Relaxed structures from a DFT study of CF2 adsorbed on Si(111), with one H on each top Si atom

They can include metastable forms and reference structures, such as a clean host or a free molecule. Learned potentials proposed many of the starting structures, and made any amorphous part.

A slab (CF2H18Si54), relaxed in r2SCAN+rVV10 with the first 27 atoms held:
75
Lattice="11.531 0 0 -5.7655 9.9862 0 0 0 27" pbc="T T F"
H 1.922 1.11 5
H 5.766 1.11 5
H 9.609 1.11 5
H 0 4.438 5
H 3.844 4.438 5
H 7.687 4.438 5
H -1.922 7.767 5
H 1.922 7.767 5
H 5.766 7.767 5
Si 1.922 1.11 6.496
Si 5.766 1.11 6.496
Si 9.609 1.11 6.496
Si 0 4.438 6.496
Si 3.844 4.438 6.496
Si 7.687 4.438 6.496
Si -1.922 7.767 6.496
Si 1.922 7.767 6.496
Si 5.766 7.767 6.496
Si 0 0 7.28
Si 3.844 0 7.28
Si 7.687 0 7.28
Si -1.922 3.329 7.28
Si 1.922 3.329 7.28
Si 5.766 3.329 7.28
Si -3.844 6.657 7.28
Si 0 6.657 7.28
Si 3.844 6.657 7.28
Si 7.689 0 9.628
Si 1.922 3.329 9.628
Si 5.767 3.329 9.628
Si 9.608 3.327 9.627
Si -3.844 6.661 9.631
Si 0.001 6.657 9.628
Si 3.844 6.657 9.629
Si -5.762 9.984 9.631
Si -1.924 9.985 9.631
Si 0 2.218 10.412
Si 3.845 2.219 10.413
Si 7.688 2.218 10.417
Si -1.922 5.546 10.409
Si 1.923 5.547 10.416
Si 5.767 5.547 10.414
Si -3.842 8.877 10.435
Si 0.001 8.877 10.411
Si 3.845 8.876 10.415
Si 0 2.218 12.761
Si 3.844 2.22 12.763
Si 7.688 2.218 12.769
Si -1.921 5.54 12.758
Si 1.924 5.547 12.767
Si 5.766 5.549 12.764
Si -3.845 8.878 12.796
Si 0.006 8.878 12.761
Si 3.847 8.875 12.766
Si 1.922 1.121 13.534
Si 5.764 1.109 13.528
Si 9.612 1.108 13.528
Si 0.002 4.436 13.525
Si 3.847 4.437 13.527
Si 7.688 4.438 13.527
Si -1.911 7.758 13.514
Si 1.925 7.766 13.527
Si 5.761 7.761 13.542
H 5.761 1.105 15.024
H 9.616 1.108 15.024
H 1.917 1.165 15.026
H -0.004 4.436 15.021
H 3.848 4.435 15.023
H 7.692 4.444 15.023
H -1.869 7.723 15.011
H 5.734 7.744 15.034
H 1.921 7.769 15.023
C -3.3 8.822 16.759
F -2.359 9.684 17.039
F -3.112 7.844 17.603

A slab (CF2H18Si54), relaxed in r2SCAN+rVV10 with the first 27 atoms held:
75
Lattice="11.531 0 0 -5.7655 9.9862 0 0 0 27" pbc="T T F"
H 1.922 1.11 5
H 5.766 1.11 5
H 9.609 1.11 5
H 0 4.438 5
H 3.844 4.438 5
H 7.687 4.438 5
H -1.922 7.767 5
H 1.922 7.767 5
H 5.766 7.767 5
Si 1.922 1.11 6.496
Si 5.766 1.11 6.496
Si 9.609 1.11 6.496
Si 0 4.438 6.496
Si 3.844 4.438 6.496
Si 7.687 4.438 6.496
Si -1.922 7.767 6.496
Si 1.922 7.767 6.496
Si 5.766 7.767 6.496
Si 0 0 7.28
Si 3.844 0 7.28
Si 7.687 0 7.28
Si -1.922 3.329 7.28
Si 1.922 3.329 7.28
Si 5.766 3.329 7.28
Si -3.844 6.657 7.28
Si 0 6.657 7.28
Si 3.844 6.657 7.28
Si 7.687 -0.001 9.633
Si 1.923 3.329 9.621
Si 5.768 3.328 9.63
Si 9.606 3.328 9.63
Si -3.843 6.657 9.629
Si -0.001 6.66 9.63
Si 3.845 6.659 9.63
Si -1.919 9.984 9.63
Si 5.764 9.983 9.63
Si 0.003 2.22 10.401
Si 3.843 2.219 10.405
Si 7.688 2.217 10.427
Si -1.921 5.548 10.416
Si 1.923 5.546 10.405
Si 5.767 5.548 10.417
Si -3.843 8.876 10.416
Si 0.002 8.877 10.428
Si 3.843 8.876 10.427
Si 0.009 2.223 12.745
Si 1.924 5.545 12.75
Si 3.844 2.22 12.75
Si 7.684 2.218 12.785
Si -1.921 5.547 12.768
Si 5.766 5.547 12.769
Si -3.842 8.876 12.768
Si 0.003 8.877 12.786
Si 3.842 8.872 12.785
Si 1.925 1.112 13.519
Si 5.753 1.114 13.539
Si 9.625 1.117 13.515
Si 0.005 4.437 13.519
Si 3.841 4.435 13.52
Si 7.69 4.44 13.534
Si -1.922 7.765 13.534
Si 1.921 7.751 13.539
Si 5.77 7.765 13.535
H 1.922 1.122 15.015
H 5.693 1.15 15.029
H 9.699 1.16 15.01
H 0.013 4.429 15.015
H 3.834 4.431 15.016
H 7.691 4.446 15.031
H 1.922 7.679 15.028
H -1.929 7.76 15.029
H 5.776 7.763 15.031
C 8.018 0.174 16.493
F 7.869 1.272 17.185
F 3.13 9.462 17.163

A slab (CF2H18Si54), relaxed in r2SCAN+rVV10 with the first 27 atoms held:
75
Lattice="11.531 0 0 -5.7655 9.9862 0 0 0 27" pbc="T T F"
H 1.922 1.11 5
H 5.766 1.11 5
H 9.609 1.11 5
H 0 4.438 5
H 3.844 4.438 5
H 7.687 4.438 5
H -1.922 7.767 5
H 1.922 7.767 5
H 5.766 7.767 5
Si 1.922 1.11 6.496
Si 5.766 1.11 6.496
Si 9.609 1.11 6.496
Si 0 4.438 6.496
Si 3.844 4.438 6.496
Si 7.687 4.438 6.496
Si -1.922 7.767 6.496
Si 1.922 7.767 6.496
Si 5.766 7.767 6.496
Si 0 0 7.28
Si 3.844 0 7.28
Si 7.687 0 7.28
Si -1.922 3.329 7.28
Si 1.922 3.329 7.28
Si 5.766 3.329 7.28
Si -3.844 6.657 7.28
Si 0 6.657 7.28
Si 3.844 6.657 7.28
Si 7.689 0 9.63
Si 1.921 3.328 9.629
Si 5.768 3.329 9.631
Si 9.608 3.328 9.63
Si -3.843 6.657 9.629
Si -0.002 6.658 9.627
Si 3.845 6.658 9.631
Si -1.922 9.984 9.627
Si 5.765 9.984 9.63
Si -0.001 2.218 10.415
Si 3.845 2.216 10.411
Si 7.688 2.218 10.421
Si -1.921 5.547 10.416
Si 1.921 5.549 10.411
Si 5.768 5.548 10.419
Si -3.843 8.876 10.415
Si 0.001 8.876 10.413
Si 3.844 8.875 10.422
Si -0.002 2.216 12.766
Si 3.846 2.204 12.762
Si 7.687 2.219 12.775
Si -1.925 5.547 12.766
Si 1.911 5.555 12.761
Si 5.776 5.552 12.773
Si -3.844 8.871 12.766
Si 0.001 8.875 12.761
Si 3.845 8.873 12.775
Si 1.919 1.104 13.526
Si 5.77 1.103 13.536
Si 9.609 1.107 13.534
Si -0.004 4.435 13.526
Si 3.84 4.434 13.478
Si 7.692 4.435 13.543
Si -1.919 7.766 13.528
Si 1.92 7.77 13.537
Si 5.767 7.768 13.543
H 1.922 1.109 15.022
H 5.765 1.085 15.029
H 9.615 1.11 15.029
H 0.002 4.434 15.023
H 7.71 4.444 15.036
H -1.918 7.766 15.023
H 1.902 7.772 15.03
H 5.786 7.779 15.036
C 3.84 4.436 15.414
F 4.972 3.812 15.888
H 2.979 3.946 15.885
F 3.877 5.73 15.884

A slab (CF2H18Si54), relaxed in r2SCAN+rVV10 with the first 27 atoms held:
75
Lattice="11.531 0 0 -5.7655 9.9862 0 0 0 27" pbc="T T F"
H 1.922 1.11 5
H 5.766 1.11 5
H 9.609 1.11 5
H 0 4.438 5
H 3.844 4.438 5
H 7.687 4.438 5
H -1.922 7.767 5
H 1.922 7.767 5
H 5.766 7.767 5
Si 1.922 1.11 6.496
Si 5.766 1.11 6.496
Si 9.609 1.11 6.496
Si 0 4.438 6.496
Si 3.844 4.438 6.496
Si 7.687 4.438 6.496
Si -1.922 7.767 6.496
Si 1.922 7.767 6.496
Si 5.766 7.767 6.496
Si 0 0 7.28
Si 3.844 0 7.28
Si 7.687 0 7.28
Si -1.922 3.329 7.28
Si 1.922 3.329 7.28
Si 5.766 3.329 7.28
Si -3.844 6.657 7.28
Si 0 6.657 7.28
Si 3.844 6.657 7.28
Si -0.001 0 9.63
Si -1.92 3.328 9.629
Si 1.921 3.33 9.631
Si 5.767 3.328 9.629
Si -3.841 6.658 9.627
Si 0 6.657 9.629
Si 3.843 6.658 9.631
Si -1.921 9.984 9.626
Si 1.923 9.985 9.629
Si 0.001 2.219 10.421
Si 3.844 2.216 10.41
Si 7.69 2.218 10.415
Si -1.921 5.547 10.415
Si 1.921 5.549 10.422
Si 5.768 5.549 10.411
Si -3.843 8.876 10.412
Si 0.001 8.877 10.415
Si 3.845 8.876 10.421
Si 0.002 2.22 12.774
Si 3.843 2.205 12.761
Si 7.692 2.217 12.766
Si -1.917 5.548 12.765
Si 1.913 5.553 12.777
Si 5.778 5.556 12.761
Si -3.843 8.877 12.761
Si 0.002 8.872 12.765
Si 3.844 8.875 12.774
Si 1.921 1.104 13.536
Si 5.771 1.105 13.526
Si 9.612 1.108 13.533
Si -0.003 4.436 13.543
Si 3.851 4.434 13.48
Si 7.694 4.436 13.526
Si -1.922 7.768 13.527
Si 1.923 7.771 13.543
Si 5.77 7.771 13.536
H 1.926 1.086 15.029
H 5.769 1.11 15.022
H 9.607 1.111 15.029
H -0.024 4.444 15.036
H 7.689 4.436 15.022
H -1.923 7.768 15.022
H 1.905 7.785 15.036
H 5.788 7.776 15.029
C 3.856 4.431 15.416
F 2.72 3.812 15.889
H 4.714 3.933 15.883
F 3.83 5.724 15.89
